Relaxed surfaces of FZr2N2Cl (P-3m1)

Miller indices refer to the conventional cell with roughly a = 3.5 Å, c = 16.0 Å. A slab's termination, or an adsorbate's site, needn't be the most stable one. Unless it was free, the lattice is the bulk crystal's, which may come from another functional.

A (0001) slab (2 Cl, 2 F, 4 N and 4 Zr atoms), relaxed in r2SCAN+rVV10:
12
Lattice="3.5916 0 0 -1.7958 3.1105 0 0 0 27.2462" pbc="T T F"
Cl 1.796 1.037 7.402
Zr 0 0 9.209
N 0 2.074 9.664
N 0 0 11.379
Zr 0 2.074 11.824
F 1.796 1.037 12.996
F 0 2.074 14.25
Zr 1.796 1.037 15.423
N 0 0 15.867
N 1.796 1.037 17.582
Zr 0 0 18.037
Cl 0 2.074 19.844

A (0001) slab (4 Cl, 4 F, 8 N and 8 Zr atoms), relaxed in r2SCAN+rVV10 with the first 14 atoms held:
24
Lattice="3.5916 0 0 -1.7958 3.1105 0 0 0 42.3426" pbc="T T F"
F 1.796 1.037 13.002
F 0 2.074 14.244
Zr 1.796 1.037 15.401
N 0 0 15.831
N 1.796 1.037 17.53
Zr 0 0 17.969
Cl 0 2.074 19.746
Cl 1.796 1.037 22.596
Zr 0 0 24.373
N 0 2.074 24.813
N 0 0 26.512
Zr 0 2.074 26.941
F 1.796 1.037 28.099
F 0 2.074 29.34
Cl 1.796 1.037 7.402
Zr 0 0 9.212
N 0 2.074 9.666
N 0 0 11.384
Zr 0 2.074 11.828
Zr 1.796 1.037 30.515
N 0 0 30.959
N 1.796 1.037 32.677
Zr 0 0 33.131
Cl 0 2.074 34.94
